Relaxed structures from a DFT study of Zr on Al's site in Al7BN8 (Cm)

They can include metastable forms and reference structures, such as a clean host or a free molecule. Learned potentials proposed many of the starting structures, and made any amorphous part.

A periodic cell (Al41B6N48Zr, charge +1), relaxed in DD-RSH-CAM:
96
Lattice="9.7657 0 0.0055 4.8829 -9.1373 0.0027 -0.0177 0 -10.5579" pbc="T T T"
Al 4.958 -6.071 -10.554
N 12.855 -6.1 -10.535
N 8.016 -3.021 -10.539
Al 9.89 -3.039 -10.538
N 5.414 -7.641 -9.634
Zr 7.469 -7.644 -9.626
N 10.27 -7.588 -9.63
Al 12.22 -7.582 -9.639
Al 2.487 -4.608 -9.64
N 5.486 -4.553 -9.637
N 10.378 -4.578 -9.627
Al 7.364 -4.481 -9.643
Al 2.485 -1.566 -9.649
N 5.498 -1.568 -9.628
Al 7.371 -1.557 -9.631
N 10.374 -1.488 -9.635
Al 4.955 -4.584 -7.853
Al 9.839 -4.555 -7.851
Al 4.956 -1.52 -7.852
Al 4.906 -7.606 -7.823
Al 9.893 -7.626 -7.789
N 12.765 -7.494 -7.794
N 3.038 -4.706 -7.799
N 7.92 -4.454 -7.801
N 7.925 -1.656 -7.794
Al 9.845 -1.536 -7.848
N 3.035 -1.397 -7.8
N 7.968 -7.758 -7.632
N 5.709 -9.134 -7.003
N 5.541 -6.1 -6.994
N 10.596 -6.078 -6.997
B 12.214 -6.082 -6.979
Al 2.499 -3.056 -6.981
N 5.711 -3.051 -7.015
B 7.332 -3.038 -6.986
N 10.428 -3.047 -6.994
N 5.551 -0.022 -6.978
Al 7.383 -0.02 -6.967
Al 7.377 -6.063 -6.922
B 2.456 -0.018 -6.924
N 12.745 -6.097 -5.402
N 7.86 -3.046 -5.411
N 2.973 -0.027 -5.37
Al 4.876 -6.094 -5.271
N 3.137 -3.057 -5.266
Al 5.012 -3.05 -5.26
Al 9.76 -3.048 -5.281
Al 4.877 -0.014 -5.266
N 8.022 -0.002 -5.251
N 8.019 -6.083 -5.221
Al 9.896 -6.087 -5.24
Al 0.13 -0.005 -5.246
Al 12.259 -7.652 -4.367
N 5.499 -7.591 -4.355
Al 7.376 -7.584 -4.358
N 10.376 -7.644 -4.36
N 5.492 -4.595 -4.361
Al 7.369 -4.588 -4.368
Al 2.497 -4.541 -4.375
N 10.384 -4.539 -4.359
Al 2.486 -1.586 -4.37
N 10.373 -1.556 -4.353
N 5.502 -1.508 -4.359
Al 7.38 -1.491 -4.368
Al 4.964 -7.626 -2.582
Al 9.843 -7.604 -2.584
Al 9.844 -4.574 -2.591
Al 4.958 -4.55 -2.587
Al 4.96 -1.548 -2.591
Al 9.841 -1.517 -2.579
N 12.81 -7.749 -2.519
N 7.922 -7.487 -2.51
N 7.919 -4.678 -2.541
N 3.042 -4.446 -2.526
N 3.04 -1.685 -2.541
N 7.926 -1.388 -2.519
B 7.344 -6.04 -1.768
Al 2.5 -0.043 -1.766
N 5.719 -0.004 -1.76
N 5.712 -6.082 -1.737
N 10.438 -6.089 -1.736
Al 12.272 -6.095 -1.717
B 2.459 -3.067 -1.735
N 5.55 -3.046 -1.713
Al 7.387 -3.034 -1.704
N 10.596 -3.05 -1.734
N 0.664 -0.002 -1.712
B 7.34 -0.002 -1.744
N 7.908 -5.975 -0.203
N 12.714 -9.134 -0.115
N 2.99 -3.081 -0.13
N 3.196 -0.137 -0.057
Al 9.815 -6.037 -0.029
Al 4.887 -3.055 -0.004
Al 5.088 -0.046 -0.008
Al 9.724 -0.022 -0.012

A periodic cell (Al41B6N48Zr, net moment 1 μB), relaxed in DD-RSH-CAM:
96
Lattice="9.7657 0 0.0055 4.8829 -9.1373 0.0027 -0.0177 0 -10.5579" pbc="T T T"
N 12.855 -6.097 -10.534
N 8.015 -3.034 -10.532
Al 9.888 -3.038 -10.535
Al 2.499 -1.546 -9.653
N 5.397 -7.627 -9.626
Zr 7.466 -7.594 -9.589
N 10.294 -7.601 -9.634
Al 12.224 -7.583 -9.636
Al 2.481 -4.607 -9.638
N 5.5 -4.556 -9.637
N 10.373 -4.575 -9.628
Al 7.4 -4.536 -9.629
N 5.506 -1.57 -9.627
Al 7.377 -1.564 -9.629
N 10.382 -1.487 -9.635
Al 4.967 -4.582 -7.856
Al 9.813 -4.563 -7.855
Al 4.953 -1.518 -7.852
Al 4.908 -7.606 -7.819
Al 9.849 -7.617 -7.802
N 12.767 -7.487 -7.786
N 3.041 -4.713 -7.799
N 7.903 -4.363 -7.755
N 7.927 -1.631 -7.795
Al 9.845 -1.538 -7.847
N 3.038 -1.428 -7.801
N 7.944 -7.848 -7.568
N 5.556 -6.099 -7.001
Al 7.411 -6.074 -6.987
N 10.594 -6.08 -6.997
B 12.215 -6.087 -6.985
Al 2.498 -3.066 -6.983
N 10.426 -3.054 -6.993
N 5.702 -3.041 -7.01
B 7.341 -3.031 -6.987
N 0.813 -0.009 -6.997
N 5.546 -0.013 -6.981
Al 7.377 -0.009 -6.967
B 2.461 -0.025 -6.917
N 12.752 -6.098 -5.401
N 7.861 -3.028 -5.398
Al 4.887 -6.094 -5.282
N 3.132 -3.061 -5.261
Al 9.758 -3.05 -5.28
Al 5.007 -3.045 -5.262
N 2.971 -0.049 -5.348
Al 4.872 -0.012 -5.268
N 8.015 -6.081 -5.249
Al 9.89 -6.089 -5.246
Al 0.125 -0.011 -5.246
N 8.016 0 -5.246
N 5.498 -7.593 -4.363
Al 7.379 -7.588 -4.378
N 10.378 -7.642 -4.36
Al 12.26 -7.648 -4.366
N 5.49 -4.592 -4.369
Al 7.369 -4.584 -4.392
Al 2.497 -4.546 -4.374
N 10.386 -4.544 -4.359
Al 2.483 -1.592 -4.357
N 5.498 -1.506 -4.353
Al 7.377 -1.488 -4.36
N 10.37 -1.56 -4.346
Al 4.967 -7.625 -2.586
Al 9.839 -7.603 -2.584
N 7.917 -4.665 -2.575
Al 4.956 -4.55 -2.592
Al 9.838 -4.578 -2.589
Al 4.959 -1.547 -2.583
Al 9.842 -1.515 -2.571
N 12.812 -7.747 -2.518
N 7.923 -7.499 -2.544
N 3.04 -4.447 -2.526
N 3.038 -1.688 -2.53
N 7.927 -1.386 -2.512
N 5.696 -6.081 -1.753
B 7.347 -6.034 -1.78
N 5.726 -0.004 -1.76
N 5.553 -9.136 -1.708
N 10.432 -6.09 -1.726
Al 12.266 -6.095 -1.711
B 2.462 -3.064 -1.729
N 10.596 -3.051 -1.731
N 5.552 -3.049 -1.714
Al 7.391 -3.043 -1.701
Al 2.511 -0.03 -1.75
B 7.343 -0.005 -1.74
N 7.888 -5.966 -0.306
N 2.995 -3.08 -0.128
N 3.221 -0.118 -0.053
N 7.843 0 -0.119
Al 4.978 -6.067 0.001
Al 9.776 -6.047 -0.009
Al 4.898 -3.059 0.002
Al 5.086 -0.045 -0.005
Al 9.737 -0.011 -0.004

A periodic cell (Al41B6N48Zr, charge -1), relaxed in DD-RSH-CAM:
96
Lattice="9.7657 0 0.0055 4.8829 -9.1373 0.0027 -0.0177 0 -10.5579" pbc="T T T"
Al 4.899 -3.072 -10.551
Al 9.734 -6.056 -10.54
N 12.866 -6.104 -10.535
N 8.018 -3.074 -10.517
Al 9.888 -3.05 -10.532
Al 2.508 -1.549 -9.66
N 5.39 -7.637 -9.632
Zr 7.461 -7.563 -9.566
N 10.322 -7.617 -9.64
Al 12.236 -7.593 -9.634
Al 2.49 -4.615 -9.635
N 5.513 -4.568 -9.637
Al 7.446 -4.627 -9.568
N 10.39 -4.574 -9.631
N 5.509 -1.577 -9.627
Al 7.382 -1.589 -9.622
N 10.386 -1.494 -9.64
Al 4.989 -4.576 -7.856
Al 9.77 -4.586 -7.867
Al 4.946 -1.508 -7.852
Al 4.923 -7.609 -7.819
Al 9.807 -7.59 -7.82
N 12.782 -7.48 -7.781
N 3.055 -4.721 -7.797
N 7.926 -1.586 -7.793
N 3.034 -1.467 -7.809
Al 9.838 -1.549 -7.85
N 7.881 -4.239 -7.696
N 7.923 -7.932 -7.555
Al 7.459 -6.058 -7.109
N 10.421 -9.132 -6.986
Al 12.253 -9.123 -6.965
N 5.575 -6.099 -7.013
N 10.614 -6.081 -6.995
B 12.225 -6.09 -6.993
Al 2.493 -3.089 -6.988
N 10.421 -3.069 -6.997
N 5.69 -3.015 -7
B 7.344 -2.992 -6.973
N 0.804 -0.031 -6.996
B 2.457 -0.06 -6.927
N 12.768 -6.101 -5.398
N 7.861 -2.999 -5.373
Al 4.907 -6.095 -5.299
N 8.021 -6.082 -5.307
Al 9.891 -6.092 -5.259
N 3.127 -3.07 -5.258
Al 9.756 -3.055 -5.283
Al 5.002 -3.04 -5.262
N 2.971 -0.076 -5.345
Al 0.121 -0.019 -5.25
Al 4.87 -0.01 -5.275
N 12.894 -9.136 -5.238
N 5.503 -7.6 -4.376
Al 7.387 -7.592 -4.425
N 10.384 -7.64 -4.362
Al 12.263 -7.645 -4.366
Al 2.5 -4.556 -4.375
N 5.496 -4.591 -4.38
Al 7.378 -4.588 -4.429
N 10.389 -4.55 -4.359
Al 2.483 -1.602 -4.352
N 10.37 -1.565 -4.343
N 5.495 -1.502 -4.348
Al 7.375 -1.484 -4.344
Al 4.97 -7.632 -2.599
Al 9.839 -7.606 -2.587
N 7.925 -7.519 -2.588
N 7.919 -4.675 -2.609
Al 4.962 -4.559 -2.603
Al 9.838 -4.591 -2.588
Al 4.961 -1.553 -2.578
Al 9.845 -1.524 -2.569
N 12.815 -7.753 -2.52
N 3.044 -4.457 -2.528
N 3.04 -1.7 -2.527
N 7.929 -1.399 -2.498
N 5.691 -6.091 -1.773
B 7.355 -6.055 -1.81
Al 2.518 -0.03 -1.753
N 5.73 -0.01 -1.76
N 10.432 -6.099 -1.715
Al 12.265 -6.104 -1.705
B 2.47 -3.072 -1.725
N 5.556 -3.06 -1.718
Al 7.397 -3.076 -1.69
N 10.598 -3.059 -1.731
N 0.674 -0.003 -1.716
B 7.348 -0.02 -1.733
N 7.883 -5.99 -0.379
N 3.008 -3.09 -0.134
N 3.23 -0.117 -0.058
N 7.849 -0.017 -0.123
Al 4.992 -6.071 -0.004
Al 5.088 -0.049 -0.003
Al 9.741 -0.02 -0.006

A periodic cell (Al41B6N48Zr, charge -2, net moment 1 μB), relaxed in DD-RSH-CAM:
96
Lattice="9.7657 0 0.0055 4.8829 -9.1373 0.0027 -0.0177 0 -10.5579" pbc="T T T"
Al 4.888 -3.058 -10.54
N 8.003 -3.064 -10.496
Al 9.873 -3.029 -10.522
Al 5.054 -0.039 -10.548
Al 12.23 -7.58 -9.66
Al 2.483 -4.596 -9.661
N 5.379 -7.619 -9.626
N 10.313 -7.601 -9.64
Zr 7.446 -7.534 -9.559
N 5.509 -4.557 -9.629
Al 7.443 -4.621 -9.552
N 10.379 -4.558 -9.631
N 5.496 -1.564 -9.607
Al 7.37 -1.58 -9.596
Al 2.496 -1.525 -9.631
N 10.374 -1.476 -9.621
Al 9.765 -4.568 -7.863
Al 4.909 -7.591 -7.812
Al 9.802 -7.578 -7.818
N 12.771 -7.475 -7.817
N 3.046 -4.693 -7.833
Al 4.977 -4.563 -7.85
N 7.916 -1.572 -7.765
Al 4.938 -1.494 -7.832
Al 9.828 -1.532 -7.831
N 3.025 -1.447 -7.779
N 7.877 -4.219 -7.68
N 7.918 -7.918 -7.549
Al 7.451 -6.042 -7.099
N 10.416 -9.114 -6.976
N 5.567 -6.083 -7.001
N 10.592 -6.065 -7.01
B 12.225 -6.074 -7.021
Al 2.49 -3.089 -6.969
N 10.417 -3.054 -6.987
N 5.68 -3.002 -6.986
B 7.345 -2.971 -6.953
N 0.794 -0.013 -6.984
Al 12.249 -9.091 -6.947
B 2.46 -0.049 -6.912
N 12.751 -6.084 -5.528
N 7.861 -2.978 -5.359
Al 9.759 -9.127 -5.256
Al 4.875 -6.08 -5.278
N 8.019 -6.068 -5.298
Al 9.897 -6.077 -5.256
Al 9.761 -3.044 -5.267
N 2.972 -0.065 -5.334
N 12.883 -9.092 -5.214
N 3.116 -3.082 -5.234
Al 4.99 -3.027 -5.247
Al 0.108 -0.002 -5.237
N 5.5 -7.59 -4.367
Al 7.383 -7.578 -4.413
N 10.387 -7.621 -4.354
N 5.494 -4.572 -4.371
Al 7.373 -4.572 -4.416
N 10.393 -4.54 -4.351
Al 12.29 -7.552 -4.313
Al 2.526 -4.617 -4.324
Al 2.48 -1.598 -4.336
N 5.489 -1.488 -4.336
Al 7.372 -1.455 -4.327
N 10.365 -1.548 -4.332
Al 4.924 -7.603 -2.593
Al 9.85 -7.596 -2.579
N 7.928 -7.496 -2.577
N 7.921 -4.668 -2.599
Al 4.919 -4.559 -2.597
Al 9.848 -4.572 -2.58
Al 4.949 -1.544 -2.563
Al 9.832 -1.503 -2.556
N 3.017 -4.312 -2.452
N 3.032 -1.643 -2.512
N 7.921 -1.424 -2.484
N 12.787 -7.872 -2.441
N 5.695 -6.078 -1.759
Al 12.295 -6.089 -1.803
B 7.359 -6.04 -1.806
N 5.547 -9.115 -1.703
Al 7.391 -9.132 -1.737
N 10.442 -6.084 -1.72
N 5.547 -3.056 -1.707
Al 7.387 -3.079 -1.677
B 2.471 -3.026 -1.705
N 10.578 -3.024 -1.712
N 5.709 -0.016 -1.74
B 7.347 -0.033 -1.713
N 7.892 -5.974 -0.374
N 3 -3.044 -0.099
N 7.839 -0.031 -0.087
Al 4.976 -6.054 -0.005
N 12.871 -6.087 -0.015
Al 9.763 -6.042 0.006
N 3.213 -0.093 -0.035
Al 9.728 -0.005 0.003

A periodic cell (Al41B6N48Zr, charge -3), relaxed in DD-RSH-CAM:
96
Lattice="9.7657 0 0.0055 4.8829 -9.1373 0.0027 -0.0177 0 -10.5579" pbc="T T T"
Al 4.884 -3.061 -10.542
N 7.992 -3.069 -10.487
Al 9.862 -3.023 -10.52
Al 5.041 -0.045 -10.545
Al 12.233 -7.581 -9.693
Al 2.483 -4.593 -9.694
N 5.375 -7.616 -9.626
N 10.311 -7.601 -9.648
Zr 7.437 -7.522 -9.559
N 5.511 -4.561 -9.628
N 10.376 -4.556 -9.639
N 5.489 -1.567 -9.599
Al 7.364 -1.587 -9.581
Al 2.49 -1.516 -9.615
N 10.367 -1.472 -9.613
Al 7.445 -4.628 -9.545
N 12.767 -7.483 -7.855
N 3.044 -4.684 -7.871
Al 9.766 -4.566 -7.869
Al 4.904 -7.586 -7.811
Al 9.802 -7.581 -7.825
Al 4.973 -4.567 -7.85
N 7.914 -1.571 -7.751
Al 4.936 -1.496 -7.824
Al 9.826 -1.53 -7.823
N 3.023 -1.447 -7.765
N 7.88 -4.214 -7.675
N 7.921 -7.921 -7.551
B 12.228 -6.075 -7.062
Al 7.447 -6.041 -7.095
N 10.419 -9.113 -6.976
N 5.563 -6.083 -6.992
N 10.58 -6.065 -7.033
Al 2.494 -3.105 -6.96
N 10.42 -3.055 -6.987
N 5.679 -3.003 -6.982
N 0.793 -0.011 -6.982
Al 12.253 -9.075 -6.938
B 7.352 -2.967 -6.943
B 2.467 -0.052 -6.907
N 12.737 -6.084 -5.623
N 7.87 -2.972 -5.356
Al 4.842 -6.081 -5.252
N 8.029 -6.068 -5.3
Al 9.915 -6.077 -5.261
Al 9.773 -3.05 -5.26
N 2.98 -0.07 -5.334
Al 4.99 -9.135 -5.229
Al 9.771 -9.122 -5.249
N 12.884 -9.07 -5.203
N 3.118 -3.104 -5.222
Al 4.989 -3.032 -5.241
N 5.516 -7.597 -4.37
Al 7.39 -7.578 -4.409
N 10.397 -7.618 -4.356
N 5.509 -4.566 -4.374
Al 7.381 -4.572 -4.412
N 10.403 -4.543 -4.352
Al 12.326 -7.478 -4.27
Al 2.561 -4.692 -4.281
Al 2.484 -1.61 -4.331
N 5.491 -1.489 -4.334
N 10.367 -1.548 -4.33
Al 7.376 -1.442 -4.32
Al 4.875 -7.574 -2.607
Al 9.871 -7.602 -2.579
N 7.942 -7.491 -2.575
N 7.935 -4.674 -2.597
Al 4.872 -4.59 -2.61
Al 9.869 -4.567 -2.581
Al 4.94 -1.557 -2.56
Al 9.823 -1.492 -2.553
N 3.027 -1.607 -2.507
N 7.916 -1.459 -2.478
N 12.76 -7.961 -2.398
N 2.991 -4.224 -2.409
Al 12.333 -6.089 -1.905
N 5.717 -6.08 -1.753
B 7.369 -6.042 -1.806
N 5.537 -9.098 -1.706
Al 7.382 -9.109 -1.737
N 10.46 -6.084 -1.73
N 5.537 -3.076 -1.709
Al 7.379 -3.102 -1.676
B 2.468 -2.988 -1.692
N 10.563 -3.001 -1.702
B 7.343 -0.07 -1.699
N 5.694 -0.04 -1.728
N 7.909 -5.973 -0.374
N 12.873 -6.085 -0.053
N 2.997 -3.017 -0.08
N 7.835 -0.057 -0.069
Al 4.972 -6.053 -0.017
Al 9.779 -6.043 -0.014
N 3.2 -0.085 -0.025
Al 9.722 -0.003 -0.001

A periodic cell (Al41B6N48Zr, charge -4, net moment 1 μB), relaxed in DD-RSH-CAM:
96
Lattice="9.7657 0 0.0055 4.8829 -9.1373 0.0027 -0.0177 0 -10.5579" pbc="T T T"
Al 4.988 -6.083 -10.546
Al 4.874 -3.059 -10.549
N 7.985 -3.09 -10.484
Al 9.856 -3.039 -10.522
N 10.314 -7.625 -9.664
Al 12.244 -7.597 -9.698
Al 2.509 -4.601 -9.697
N 5.387 -7.64 -9.634
N 10.412 -4.552 -9.645
N 5.476 -4.544 -9.633
N 5.494 -1.573 -9.602
Al 7.369 -1.596 -9.59
Al 2.477 -1.517 -9.633
N 10.358 -1.493 -9.617
Zr 7.575 -7.478 -9.533
Al 7.41 -4.668 -9.529
N 12.781 -7.485 -7.856
N 3.051 -4.689 -7.865
Al 9.734 -4.606 -7.894
Al 4.94 -7.579 -7.842
Al 9.803 -7.557 -7.827
Al 4.974 -4.572 -7.848
N 7.915 -1.564 -7.755
N 3.02 -1.459 -7.774
Al 4.932 -1.491 -7.831
Al 9.828 -1.538 -7.828
N 7.862 -4.19 -7.671
N 7.941 -7.941 -7.525
B 12.233 -6.077 -7.059
Al 7.425 -6.04 -7.14
N 10.426 -9.11 -6.98
N 5.543 -6.079 -6.964
N 10.611 -6.066 -7.027
Al 2.486 -3.114 -6.971
N 10.411 -3.075 -6.999
N 5.672 -2.995 -6.981
N 0.799 -0.021 -6.981
Al 12.261 -9.069 -6.945
B 7.344 -2.954 -6.946
B 2.465 -0.059 -6.909
N 12.736 -6.089 -5.608
N 7.867 -2.969 -5.356
Al 9.77 -9.124 -5.258
N 8.03 -6.069 -5.319
Al 9.916 -6.081 -5.27
Al 9.769 -3.059 -5.273
N 2.982 -0.083 -5.326
N 12.886 -9.073 -5.203
Al 4.837 -6.087 -5.241
N 3.113 -3.111 -5.229
Al 4.985 -3.035 -5.245
Al 0.111 0 -5.237
N 5.523 -7.604 -4.369
Al 7.397 -7.58 -4.418
N 10.399 -7.623 -4.359
N 5.51 -4.565 -4.372
Al 7.381 -4.576 -4.426
N 10.405 -4.547 -4.357
Al 12.329 -7.485 -4.268
Al 2.561 -4.695 -4.282
Al 2.48 -1.618 -4.337
N 10.362 -1.557 -4.338
N 5.491 -1.492 -4.339
Al 7.375 -1.446 -4.322
Al 4.879 -7.573 -2.605
Al 9.875 -7.606 -2.578
N 7.95 -7.499 -2.584
N 7.94 -4.671 -2.616
Al 4.873 -4.605 -2.606
Al 9.87 -4.577 -2.585
Al 4.936 -1.563 -2.566
Al 9.82 -1.502 -2.557
N 3.024 -1.62 -2.527
N 7.915 -1.47 -2.484
N 12.761 -7.973 -2.401
N 2.991 -4.229 -2.414
Al 12.347 -6.097 -1.903
B 7.382 -6.042 -1.807
N 5.533 -9.109 -1.722
Al 7.376 -9.119 -1.741
N 5.735 -6.083 -1.747
N 10.477 -6.09 -1.737
N 5.537 -3.08 -1.716
Al 7.38 -3.114 -1.676
B 2.466 -2.991 -1.693
N 10.559 -3.01 -1.708
N 5.696 -0.051 -1.735
B 7.345 -0.083 -1.695
N 7.956 -5.952 -0.403
N 12.886 -6.1 -0.057
N 2.996 -3.025 -0.093
N 3.188 -0.141 -0.064
N 7.848 -0.072 -0.08
Al 9.798 -6.032 -0.007
Al 5.038 -0.064 0.001
Al 9.749 -0.002 0.003
